Relaxed structures from a DFT study of Ti(CH3CH(CH3)O)2N adsorbed on N/Ti-terminated TiN(100)

They can include metastable forms and reference structures, such as a clean host or a free molecule. Learned potentials proposed many of the starting structures, and made any amorphous part.

A slab (C6H14N61O2Ti61), relaxed in rev-vdW-DF2 with the first 60 atoms held:
144
Lattice="12.3329 0 0 -5.8037 10.882 0 0 0 25" pbc="T T F"
N 0.01 0 6
Ti 7.627 0.363 6
N 2.912 0.726 6
Ti 10.529 1.088 6
N 5.814 1.451 6
Ti 1.098 1.814 6
N 8.716 2.176 6
Ti 4 2.539 6
N -0.715 2.902 6
Ti 6.902 3.265 6
N 2.186 3.627 6
Ti 9.804 3.99 6
N 5.088 4.353 6
Ti 0.373 4.715 6
N 7.99 5.078 6
Ti 3.275 5.441 6
N -1.441 5.804 6
Ti 6.177 6.167 6
N 1.461 6.529 6
Ti -3.255 6.892 6
N 4.363 7.255 6
Ti -0.353 7.617 6
N 7.265 7.98 6
Ti 2.549 8.343 6
N -2.166 8.706 6
Ti 5.451 9.068 6
N 0.736 9.431 6
Ti -3.98 9.794 6
N 3.637 10.156 6
Ti -1.078 10.519 6
Ti 0.01 0 8.115
N 7.627 0.363 8.115
Ti 2.912 0.726 8.115
N 10.529 1.088 8.115
Ti 5.814 1.451 8.115
N 1.098 1.814 8.115
Ti 8.716 2.176 8.115
N 4 2.539 8.115
Ti -0.715 2.902 8.115
N 6.902 3.265 8.115
Ti 2.186 3.627 8.115
N 9.804 3.99 8.115
Ti 5.088 4.353 8.115
N 0.373 4.715 8.115
Ti 7.99 5.078 8.115
N 3.275 5.441 8.115
Ti -1.441 5.804 8.115
N 6.177 6.167 8.115
Ti 1.461 6.529 8.115
N -3.255 6.892 8.115
Ti 4.363 7.255 8.115
N -0.353 7.617 8.115
Ti 7.265 7.98 8.115
N 2.549 8.343 8.115
Ti -2.166 8.706 8.115
N 5.451 9.068 8.115
Ti 0.736 9.431 8.115
N -3.98 9.794 8.115
Ti 3.637 10.156 8.115
N -1.078 10.519 8.115
Ti 7.647 0.351 10.208
N 2.909 0.728 10.239
Ti 10.537 1.053 10.23
N 5.815 1.45 10.242
Ti 1.084 1.786 10.242
N 8.718 2.178 10.245
Ti 3.992 2.544 10.217
N -0.716 2.894 10.248
Ti 6.894 3.267 10.216
N 2.184 3.629 10.246
Ti 9.811 3.993 10.215
N 5.084 4.354 10.239
Ti 0.374 4.714 10.213
N 7.987 5.079 10.24
Ti 3.292 5.466 10.241
N -1.438 5.802 10.24
Ti 6.156 6.177 10.217
N 1.468 6.534 10.248
Ti -3.251 6.89 10.219
Ti -0.352 7.61 10.215
N 7.261 7.982 10.247
Ti 2.584 8.353 10.23
N -2.168 8.708 10.24
N 0.735 9.428 10.245
Ti -3.999 9.806 10.217
Ti -1.084 10.525 10.216
N 4.368 7.26 10.266
Ti 5.431 9.08 10.346
N 3.636 10.158 10.279
N -5.796 10.875 10.267
Ti 2.929 0.725 12.235
Ti 5.807 1.455 12.23
Ti 8.71 2.207 12.231
Ti -0.721 2.92 12.235
Ti 2.186 3.628 12.233
Ti 5.097 4.338 12.235
Ti 7.99 5.063 12.229
Ti -1.445 5.806 12.236
Ti 1.442 6.526 12.235
Ti 7.345 7.932 12.234
Ti -2.153 8.712 12.229
Ti 0.706 9.421 12.231
N 10.526 1.133 12.328
N 6.201 6.149 12.35
N 2.508 8.324 12.328
N -3.953 9.779 12.349
Ti 0.07 0.039 12.394
N 7.583 0.389 12.356
N 1.106 1.832 12.394
N 3.997 2.541 12.389
N 6.899 3.266 12.391
N 9.806 3.991 12.389
N 0.369 4.718 12.387
N 3.262 5.425 12.393
N -3.244 6.886 12.395
Ti 4.357 7.183 12.393
N -0.353 7.615 12.389
N -1.081 10.521 12.391
N 5.453 9.066 12.461
Ti 3.521 10.226 12.534
Ti 5.227 9.2 14.394
N 3.736 10.099 14.399
O 4.624 7.306 14.538
O 6.62 10.619 14.536
H 2.185 1.409 14.8
H 4.114 4.677 14.8
H -0.263 1.682 15.13
H 2.728 6.719 15.104
C 0.237 0.766 15.515
C 3.765 6.702 15.506
C 1.717 1.057 15.733
C 4.19 5.256 15.734
H 2.238 0.146 16.069
H 5.231 5.218 16.091
H 1.857 1.842 16.492
H 3.543 4.769 16.481
H 10.808 0.158 16.621
H 3.468 8.547 16.604
C 11.876 0.347 16.808
C 3.792 7.513 16.797
H 4.813 7.52 17.218
H 6.544 10.315 17.21
H -0.376 1.131 17.575
H 3.121 7.078 17.553

A slab (C6H14N61O2Ti61), relaxed in rev-vdW-DF2 with the first 60 atoms held:
144
Lattice="12.3329 0 0 -5.8037 10.882 0 0 0 25" pbc="T T F"
N 0.01 0 6
Ti 7.627 0.363 6
N 2.912 0.726 6
Ti 10.529 1.088 6
N 5.814 1.451 6
Ti 1.098 1.814 6
N 8.716 2.176 6
Ti 4 2.539 6
N -0.715 2.902 6
Ti 6.902 3.265 6
N 2.186 3.627 6
Ti 9.804 3.99 6
N 5.088 4.353 6
Ti 0.373 4.715 6
N 7.99 5.078 6
Ti 3.275 5.441 6
N -1.441 5.804 6
Ti 6.177 6.167 6
N 1.461 6.529 6
Ti -3.255 6.892 6
N 4.363 7.255 6
Ti -0.353 7.617 6
N 7.265 7.98 6
Ti 2.549 8.343 6
N -2.166 8.706 6
Ti 5.451 9.068 6
N 0.736 9.431 6
Ti -3.98 9.794 6
N 3.637 10.156 6
Ti -1.078 10.519 6
Ti 0.01 0 8.115
N 7.627 0.363 8.115
Ti 2.912 0.726 8.115
N 10.529 1.088 8.115
Ti 5.814 1.451 8.115
N 1.098 1.814 8.115
Ti 8.716 2.176 8.115
N 4 2.539 8.115
Ti -0.715 2.902 8.115
N 6.902 3.265 8.115
Ti 2.186 3.627 8.115
N 9.804 3.99 8.115
Ti 5.088 4.353 8.115
N 0.373 4.715 8.115
Ti 7.99 5.078 8.115
N 3.275 5.441 8.115
Ti -1.441 5.804 8.115
N 6.177 6.167 8.115
Ti 1.461 6.529 8.115
N -3.255 6.892 8.115
Ti 4.363 7.255 8.115
N -0.353 7.617 8.115
Ti 7.265 7.98 8.115
N 2.549 8.343 8.115
Ti -2.166 8.706 8.115
N 5.451 9.068 8.115
Ti 0.736 9.431 8.115
N -3.98 9.794 8.115
Ti 3.637 10.156 8.115
N -1.078 10.519 8.115
N 0.011 0.001 10.24
Ti 7.623 0.363 10.211
N 2.911 0.722 10.24
Ti 10.532 1.086 10.22
N 5.816 1.456 10.243
Ti 1.101 1.815 10.218
N 8.72 2.178 10.244
Ti 4.002 2.537 10.211
N -0.72 2.904 10.244
Ti 6.912 3.283 10.214
N 2.182 3.629 10.244
Ti 9.793 4.024 10.229
N 5.088 4.358 10.244
Ti 0.351 4.726 10.241
Ti 3.271 5.439 10.215
Ti 6.212 6.173 10.23
N 1.461 6.529 10.243
N 4.367 7.252 10.248
Ti -0.365 7.599 10.218
Ti 2.548 8.348 10.213
N -2.171 8.697 10.246
Ti 5.472 9.058 10.239
N 0.732 9.428 10.24
Ti -3.991 9.774 10.22
N 3.641 10.155 10.242
Ti -1.08 10.516 10.224
N 7.989 5.078 10.277
N -1.443 5.805 10.267
Ti -3.264 6.873 10.342
N 7.268 7.978 10.267
Ti 0.013 0.017 12.235
Ti 2.905 0.746 12.23
Ti 5.807 1.441 12.231
Ti 8.725 2.143 12.23
Ti -0.714 2.886 12.237
Ti 2.18 3.631 12.235
Ti 5.056 4.349 12.233
Ti 1.476 6.54 12.234
Ti 4.345 7.249 12.233
Ti -2.119 8.782 12.236
Ti 0.757 9.434 12.23
Ti 3.642 10.152 12.234
N 9.818 3.95 12.321
N 6.131 6.164 12.33
N -0.333 7.641 12.348
N -3.966 9.822 12.347
N 7.629 0.358 12.385
N 10.529 1.086 12.391
N 1.101 1.817 12.393
N 3.996 2.539 12.385
N 6.876 3.221 12.355
N 0.392 4.711 12.399
N 3.274 5.442 12.39
Ti -1.367 5.784 12.395
Ti 7.219 8.04 12.392
N 2.55 8.346 12.392
N 5.437 9.077 12.396
N -1.073 10.527 12.396
Ti 7.924 4.962 12.533
N -3.253 6.891 12.461
N 8.052 5.172 14.402
Ti -3.389 6.667 14.393
O -1.497 6.046 14.519
O 7.529 8.059 14.536
H -0.538 3.395 14.658
H 5.887 10.175 14.81
H 5.575 7.729 15.113
H 10.163 3.656 15.372
C -1.093 3.844 15.501
H 0.255 5.534 15.458
C 6.495 8.21 15.51
C -0.833 5.347 15.572
C 6.225 9.692 15.741
H -5.191 10.195 16.086
H -0.738 3.341 16.413
H 5.437 9.837 16.495
H 7.074 6.428 16.599
C 6.893 7.496 16.798
C -1.301 5.928 16.904
H -1.143 7.017 16.924
H -2.374 5.713 17.053
H 7.807 7.953 17.216
H 6.101 7.576 17.557
H -0.753 5.486 17.75

A slab (C6H14N61O2Ti61), relaxed in rev-vdW-DF2 with the first 60 atoms held:
144
Lattice="12.3329 0 0 -5.8037 10.882 0 0 0 25" pbc="T T F"
N 0.01 0 6
Ti 7.627 0.363 6
N 2.912 0.726 6
Ti 10.529 1.088 6
N 5.814 1.451 6
Ti 1.098 1.814 6
N 8.716 2.176 6
Ti 4 2.539 6
N -0.715 2.902 6
Ti 6.902 3.265 6
N 2.186 3.627 6
Ti 9.804 3.99 6
N 5.088 4.353 6
Ti 0.373 4.715 6
N 7.99 5.078 6
Ti 3.275 5.441 6
N -1.441 5.804 6
Ti 6.177 6.167 6
N 1.461 6.529 6
Ti -3.255 6.892 6
N 4.363 7.255 6
Ti -0.353 7.617 6
N 7.265 7.98 6
Ti 2.549 8.343 6
N -2.166 8.706 6
Ti 5.451 9.068 6
N 0.736 9.431 6
Ti -3.98 9.794 6
N 3.637 10.156 6
Ti -1.078 10.519 6
Ti 0.01 0 8.115
N 7.627 0.363 8.115
Ti 2.912 0.726 8.115
N 10.529 1.088 8.115
Ti 5.814 1.451 8.115
N 1.098 1.814 8.115
Ti 8.716 2.176 8.115
N 4 2.539 8.115
Ti -0.715 2.902 8.115
N 6.902 3.265 8.115
Ti 2.186 3.627 8.115
N 9.804 3.99 8.115
Ti 5.088 4.353 8.115
N 0.373 4.715 8.115
Ti 7.99 5.078 8.115
N 3.275 5.441 8.115
Ti -1.441 5.804 8.115
N 6.177 6.167 8.115
Ti 1.461 6.529 8.115
N -3.255 6.892 8.115
Ti 4.363 7.255 8.115
N -0.353 7.617 8.115
Ti 7.265 7.98 8.115
N 2.549 8.343 8.115
Ti -2.166 8.706 8.115
N 5.451 9.068 8.115
Ti 0.736 9.431 8.115
N -3.98 9.794 8.115
Ti 3.637 10.156 8.115
N -1.078 10.519 8.115
N 0.006 0.002 10.242
Ti 7.617 0.397 10.23
N 2.911 0.729 10.244
Ti 10.51 1.102 10.239
Ti 1.095 1.815 10.219
Ti 4.035 2.546 10.229
N -0.716 2.903 10.24
N 2.19 3.624 10.244
Ti 9.791 3.971 10.22
Ti 0.372 4.719 10.217
N 7.985 5.071 10.246
Ti 3.294 5.427 10.241
N -1.444 5.801 10.24
Ti 6.166 6.147 10.217
N 1.465 6.526 10.244
Ti -3.257 6.889 10.224
N 4.363 7.255 10.243
Ti -0.356 7.618 10.211
N 7.263 7.976 10.24
Ti 2.549 8.339 10.215
N -2.163 8.71 10.243
Ti 5.456 9.07 10.213
N 0.74 9.433 10.244
Ti -3.978 9.79 10.211
N 3.633 10.159 10.248
Ti -1.066 10.537 10.214
N 5.814 1.45 10.277
N 8.713 2.178 10.267
Ti 6.89 3.247 10.342
N 5.091 4.351 10.267
Ti 0.004 0.002 12.234
Ti 2.878 0.719 12.231
Ti -0.702 2.912 12.235
Ti 2.171 3.621 12.237
Ti 8.035 5.156 12.236
Ti -1.419 5.807 12.23
Ti 1.467 6.525 12.235
Ti 4.365 7.272 12.234
Ti 7.258 8.001 12.23
Ti -2.172 8.695 12.231
Ti 0.747 9.401 12.233
Ti 3.641 10.138 12.233
N 7.647 0.321 12.33
N 3.958 2.533 12.322
N 9.822 4.016 12.348
N 6.189 6.195 12.348
N 10.543 1.08 12.396
N 1.096 1.812 12.391
Ti 8.79 2.164 12.392
Ti 5.036 4.408 12.395
N 0.374 4.72 12.393
N 3.261 5.455 12.4
N -3.25 6.9 12.396
N -0.351 7.613 12.385
N 2.55 8.342 12.39
N 5.454 9.07 12.392
N -3.985 9.793 12.385
N -1.104 10.476 12.355
Ti 5.743 1.337 12.533
N 6.901 3.265 12.461
N 5.868 1.549 14.402
Ti 6.767 3.04 14.393
O 8.661 2.446 14.537
O 5.331 4.419 14.518
H 2.551 3.979 14.675
H -1.036 1.976 14.813
H 9.277 0.564 15.117
H 3.566 2.698 15.425
H 4.042 5.73 15.43
C 9.274 1.603 15.513
C 3.212 3.736 15.526
C 4.404 4.69 15.569
C 10.712 2.054 15.743
H -1.603 3.1 16.087
H 2.601 3.83 16.436
H 11.206 1.424 16.5
H 7.428 1.287 16.603
C 8.457 1.626 16.8
C 5.144 4.595 16.901
H 6.022 5.259 16.899
H 5.476 3.556 17.076
H 8.435 2.648 17.216
H 8.897 0.964 17.561
H 4.496 4.883 17.742

A slab (C6H14N61O2Ti61), relaxed in rev-vdW-DF2 with the first 60 atoms held:
144
Lattice="12.3329 0 0 -5.8037 10.882 0 0 0 25" pbc="T T F"
N 0.01 0 6
Ti 7.627 0.363 6
N 2.912 0.726 6
Ti 10.529 1.088 6
N 5.814 1.451 6
Ti 1.098 1.814 6
N 8.716 2.176 6
Ti 4 2.539 6
N -0.715 2.902 6
Ti 6.902 3.265 6
N 2.186 3.627 6
Ti 9.804 3.99 6
N 5.088 4.353 6
Ti 0.373 4.715 6
N 7.99 5.078 6
Ti 3.275 5.441 6
N -1.441 5.804 6
Ti 6.177 6.167 6
N 1.461 6.529 6
Ti -3.255 6.892 6
N 4.363 7.255 6
Ti -0.353 7.617 6
N 7.265 7.98 6
Ti 2.549 8.343 6
N -2.166 8.706 6
Ti 5.451 9.068 6
N 0.736 9.431 6
Ti -3.98 9.794 6
N 3.637 10.156 6
Ti -1.078 10.519 6
Ti 0.01 0 8.115
N 7.627 0.363 8.115
Ti 2.912 0.726 8.115
N 10.529 1.088 8.115
Ti 5.814 1.451 8.115
N 1.098 1.814 8.115
Ti 8.716 2.176 8.115
N 4 2.539 8.115
Ti -0.715 2.902 8.115
N 6.902 3.265 8.115
Ti 2.186 3.627 8.115
N 9.804 3.99 8.115
Ti 5.088 4.353 8.115
N 0.373 4.715 8.115
Ti 7.99 5.078 8.115
N 3.275 5.441 8.115
Ti -1.441 5.804 8.115
N 6.177 6.167 8.115
Ti 1.461 6.529 8.115
N -3.255 6.892 8.115
Ti 4.363 7.255 8.115
N -0.353 7.617 8.115
Ti 7.265 7.98 8.115
N 2.549 8.343 8.115
Ti -2.166 8.706 8.115
N 5.451 9.068 8.115
Ti 0.736 9.431 8.115
N -3.98 9.794 8.115
Ti 3.637 10.156 8.115
N -1.078 10.519 8.115
N 0.013 0.005 10.243
Ti 7.631 0.365 10.216
N 2.916 0.727 10.244
Ti 10.531 1.085 10.211
N 5.81 1.453 10.244
Ti 1.109 1.833 10.214
N 8.712 2.179 10.244
Ti 3.99 2.573 10.23
N -0.716 2.907 10.244
Ti 6.881 3.275 10.241
Ti 9.802 3.991 10.218
Ti 0.408 4.723 10.231
N 7.99 5.078 10.244
N -1.437 5.801 10.245
Ti 6.164 6.148 10.218
Ti -3.254 6.896 10.215
N 4.358 7.246 10.246
Ti -0.333 7.604 10.241
N 7.262 7.977 10.24
Ti 2.539 8.323 10.22
N -2.163 8.704 10.241
Ti 5.449 9.065 10.224
N 0.736 9.431 10.241
Ti -3.984 9.794 10.21
N 3.636 10.153 10.24
Ti -1.076 10.518 10.219
N 2.186 3.627 10.277
N 5.086 4.355 10.266
Ti 3.263 5.422 10.343
N 1.465 6.528 10.269
Ti 2.922 0.695 12.231
Ti 5.816 1.435 12.237
Ti 8.709 2.18 12.236
Ti -0.749 2.896 12.231
Ti 8.006 5.089 12.234
Ti -1.455 5.798 12.238
Ti 4.41 7.332 12.236
Ti 7.287 7.984 12.23
Ti -2.162 8.703 12.231
Ti 0.738 9.45 12.235
Ti 3.631 10.178 12.23
Ti 6.533 10.872 12.231
N 4.014 2.5 12.323
N 0.33 4.711 12.325
N 6.196 6.191 12.347
N 2.562 8.371 12.347
N 7.631 0.366 12.394
N 10.525 1.088 12.385
N 1.072 1.77 12.356
N 6.921 3.26 12.401
N 9.803 3.99 12.391
Ti 5.162 4.331 12.393
Ti 1.41 6.59 12.396
N -3.253 6.896 12.394
N -0.366 7.631 12.389
N 5.456 9.076 12.397
N -3.979 9.79 12.385
N -1.079 10.518 12.391
Ti 2.115 3.514 12.54
N 3.275 5.44 12.459
N 2.24 3.734 14.408
Ti 3.149 5.222 14.389
O 5.038 4.603 14.517
O 1.741 6.61 14.545
H 5.928 1.946 14.699
H -1.079 6.409 14.718
H -0.022 8.666 14.889
H -0.161 4.946 15.247
H 6.812 4.089 15.41
H 4.348 2.26 15.492
C -0.424 5.983 15.501
C 5.434 2.431 15.558
C 5.726 3.929 15.569
C 0.841 6.826 15.638
C 0.547 8.317 15.768
H 1.481 8.893 15.838
H -0.998 5.99 16.44
H 5.829 1.948 16.466
H 1.363 6.496 16.561
H -0.061 8.522 16.663
C 5.319 4.568 16.895
H 5.504 5.652 16.869
H 4.246 4.387 17.086
H 5.882 4.142 17.738
